Relaxed point defects in MgCdZn2Se4 (I-42m)

Each is one defect in a periodic cell, named by the atoms that it adds and removes. Nearby atoms may have rearranged, and its site needn't be the most stable one. Unless it was free, the lattice is the bulk crystal's, which may come from another functional.

One interstitial Ag atom (AgCd6Mg6Se24Zn12, charge -1), relaxed in r2SCAN+rVV10:
49
Lattice="2.8975 -8.6925 -5.8869 2.8975 8.6925 -5.8869 8.6925 -2.8975 5.8869" pbc="T T T"
Zn 5.749 2.852 -8.853
Zn 5.8 -2.907 -8.844
Zn 8.686 -0.008 -8.834
Se 4.312 -4.341 -7.53
Se 7.277 -1.492 -7.464
Se 4.277 1.474 -7.469
Cd 5.766 -5.857 -5.95
Mg 8.685 -2.902 -5.866
Cd 5.81 0.027 -5.875
Cd 11.584 -0.017 -5.898
Mg 8.65 2.925 -5.828
Cd 5.811 5.754 -5.842
Se 7.211 -4.342 -4.375
Se 4.268 -1.513 -4.412
Se 4.295 -7.311 -4.325
Se 13.067 -4.316 -4.318
Se 10.076 -1.464 -4.289
Se 7.29 1.479 -4.255
Se 4.307 4.27 -4.293
Se 9.922 -7.1 -4.11
Zn 5.623 -3.029 -3.093
Zn 11.563 -2.904 -2.966
Zn 5.815 2.898 -2.91
Zn 8.503 -5.676 -2.798
Zn 3.122 -0.083 -2.795
Zn 8.696 0.007 -2.792
Se 6.999 -1.566 -1.751
Se 10.395 1.597 -1.755
Se 10.208 -10.161 -1.602
Se 4.312 -4.457 -1.582
Se 10.113 -4.3 -1.559
Se 7.228 4.401 -1.56
Se 7.11 -7.218 -1.495
Se 1.498 -1.413 -1.538
Se 4.529 1.392 -1.473
Mg 11.584 -5.788 -0.136
Cd 8.699 -2.745 0.006
Ag 8.721 0.046 0.001
Mg 11.53 0.004 -0.012
Cd 8.686 2.84 -0.001
Mg 5.935 -0.036 0.079
Se 10.255 -7.216 1.47
Se 7.224 -4.302 1.521
Se 4.398 -1.411 1.592
Se 10.408 -1.559 1.752
Zn 8.87 -5.653 2.771
Zn 8.702 -0.006 2.781
Zn 5.815 -2.888 2.964
Mg 8.687 -2.921 5.856

One interstitial Ag atom (AgCd6Mg6Se24Zn12, atomic moments summing to 0.6 μB), relaxed in r2SCAN+rVV10:
49
Lattice="2.8975 -8.6925 -5.8869 2.8975 8.6925 -5.8869 8.6925 -2.8975 5.8869" pbc="T T T"
Zn 5.804 -2.904 -8.836
Zn 8.679 -0.001 -8.831
Zn 5.776 2.866 -8.848
Se 4.315 -4.315 -7.497
Se 7.279 -1.491 -7.468
Se 4.305 1.468 -7.476
Cd 5.766 -5.828 -5.919
Mg 8.688 -2.895 -5.883
Cd 5.815 0.013 -5.883
Mg 2.934 2.9 -5.894
Mg 8.671 2.909 -5.861
Cd 5.807 5.772 -5.862
Se 7.242 -4.324 -4.354
Se 4.291 -1.5 -4.37
Se 4.303 -7.298 -4.32
Se 13.083 -4.311 -4.308
Se 10.098 -1.484 -4.303
Se 7.287 1.488 -4.281
Se 4.321 4.294 -4.29
Se 9.986 -7.184 -4.191
Zn 5.671 -3.003 -3.052
Zn 11.584 -2.902 -2.96
Zn 8.704 0.004 -2.913
Zn 5.817 2.903 -2.924
Zn 8.552 -5.704 -2.841
Zn 3.038 -0.079 -2.842
Se 7.079 -1.494 -1.686
Se 10.319 1.511 -1.685
Se 10.192 -10.173 -1.591
Se 4.34 -4.428 -1.579
Se 10.152 -4.347 -1.58
Se 7.22 4.398 -1.57
Se 7.152 -7.218 -1.533
Se 1.456 -1.41 -1.549
Se 4.448 1.417 -1.537
Mg 11.585 -5.794 -0.071
Cd 8.692 -8.699 -0.007
Cd 8.696 -2.865 -0.003
Mg 5.8 -0.016 0.038
Ag 8.705 0.025 -0.003
Cd 8.695 2.909 0.003
Se 10.222 -7.214 1.523
Se 7.207 -4.341 1.554
Se 4.379 -1.415 1.596
Se 10.314 -1.493 1.676
Zn 8.818 -5.689 2.824
Zn 8.701 0.002 2.903
Zn 5.801 -2.886 2.958
Mg 8.69 -2.905 5.873

One interstitial Ag atom (AgCd16Mg16Se64Zn32, charge +1), relaxed in r2SCAN+rVV10:
129
Lattice="11.59 11.59 0 -11.59 11.59 0 0 11.59 11.7738" pbc="T T T"
Cd -2.897 2.9 0.001
Cd 2.87 2.886 -0.001
Mg -5.787 5.798 0
Mg -0.007 5.798 0.001
Mg 5.676 5.796 0.002
Cd -2.897 8.678 0.001
Cd 2.872 8.693 0.004
Cd 8.694 8.797 0.001
Mg -5.795 11.577 0
Mg 0.001 11.576 0
Mg 5.794 11.609 0.003
Cd -2.897 14.375 0
Cd 2.926 14.476 0.003
Mg 0.12 17.387 -0.001
Se -1.411 4.389 1.58
Se -4.386 7.204 1.584
Se 1.4 7.205 1.586
Se -7.199 10.184 1.588
Se -1.412 10.178 1.577
Se 4.368 10.198 1.567
Se -10.188 12.998 1.594
Se -4.404 12.984 1.605
Se 1.423 12.986 1.568
Se 7.205 13.006 1.583
Se -1.348 15.942 1.613
Se -7.238 15.957 1.595
Se 4.393 15.98 1.581
Se -4.452 18.832 1.622
Se 1.439 18.816 1.597
Se -1.391 21.791 1.601
Zn -0.007 2.904 2.944
Zn -2.895 5.798 2.939
Zn 2.876 5.799 2.949
Zn -5.789 8.689 2.944
Zn -0.006 8.694 2.944
Zn -8.688 11.592 2.945
Zn -2.89 11.57 2.949
Zn 8.688 11.612 2.949
Zn 5.799 14.492 2.945
Zn 2.92 17.385 2.948
Zn 5.709 8.788 3.023
Zn 2.898 11.594 2.955
Zn 0.082 14.397 3.02
Zn -5.811 14.485 2.953
Zn -2.893 17.39 3.021
Zn 0.017 20.289 2.952
Se -1.488 7.285 4.306
Se -4.306 10.101 4.306
Se 1.488 10.104 4.303
Se -7.281 13.077 4.313
Se -1.491 13.069 4.318
Se 4.311 13.081 4.308
Se -10.106 15.896 4.309
Se -4.311 15.891 4.31
Se 1.496 15.906 4.311
Se 7.289 15.9 4.301
Se -7.288 18.867 4.318
Se -1.477 18.886 4.316
Se 4.315 18.876 4.313
Se -4.302 21.705 4.314
Se 1.493 21.697 4.307
Se -1.484 24.67 4.311
Cd -0.005 5.793 5.876
Mg -2.894 8.695 5.877
Mg 2.898 8.704 5.887
Cd 0.011 11.586 5.887
Cd 5.784 11.586 5.888
Mg -8.691 14.491 5.888
Mg -2.894 14.491 5.898
Mg 2.897 14.485 5.886
Mg 8.69 14.49 5.877
Cd -5.789 17.383 5.899
Cd -0.004 17.375 5.898
Cd 5.8 17.376 5.878
Mg -2.901 20.286 5.898
Mg 2.899 20.283 5.887
Cd -0.002 23.174 5.888
Cd 5.799 23.173 5.889
Se -1.493 10.114 7.461
Se -4.308 13.081 7.465
Se 1.485 13.082 7.466
Se -7.278 15.895 7.468
Se -1.492 15.899 7.474
Se 4.298 15.906 7.464
Se -10.095 18.867 7.458
Se -4.305 18.875 7.47
Se 1.482 18.877 7.462
Se 7.276 18.883 7.461
Se -7.283 21.693 7.472
Se -1.488 21.691 7.47
Se 4.305 21.694 7.469
Se -4.303 24.659 7.457
Se 1.491 24.666 7.464
Se -1.481 27.478 7.465
Zn 0.087 8.788 8.751
Zn -2.891 11.612 8.826
Zn 2.897 11.593 8.819
Zn 5.713 14.397 8.754
Zn -5.785 14.494 8.832
Zn -0.002 14.492 8.831
Zn -8.671 17.389 8.826
Zn -2.898 17.388 8.837
Zn 2.875 17.386 8.827
Zn 8.694 17.386 8.755
Zn -5.787 20.284 8.831
Zn -0.003 20.28 8.832
Zn 5.782 20.288 8.824
Zn -2.904 23.16 8.826
Zn 2.899 23.181 8.831
Zn 0.019 26.073 8.824
Se -1.408 13.007 10.192
Se -4.381 15.978 10.195
Se 1.404 15.979 10.195
Se -7.194 18.796 10.189
Se -1.407 18.796 10.191
Se 4.357 18.816 10.178
Se -10.162 21.788 10.208
Se -4.381 21.768 10.198
Se 1.407 21.774 10.187
Se 7.189 21.79 10.175
Se -7.219 24.576 10.207
Se -1.391 24.574 10.17
Se 4.395 24.589 10.182
Se -4.446 27.531 10.161
Se 1.445 27.546 10.181
Se -1.341 30.422 10.153
Mg 0.003 11.609 11.772
Cd -8.665 20.284 11.772
Ag -2.898 28.985 11.772
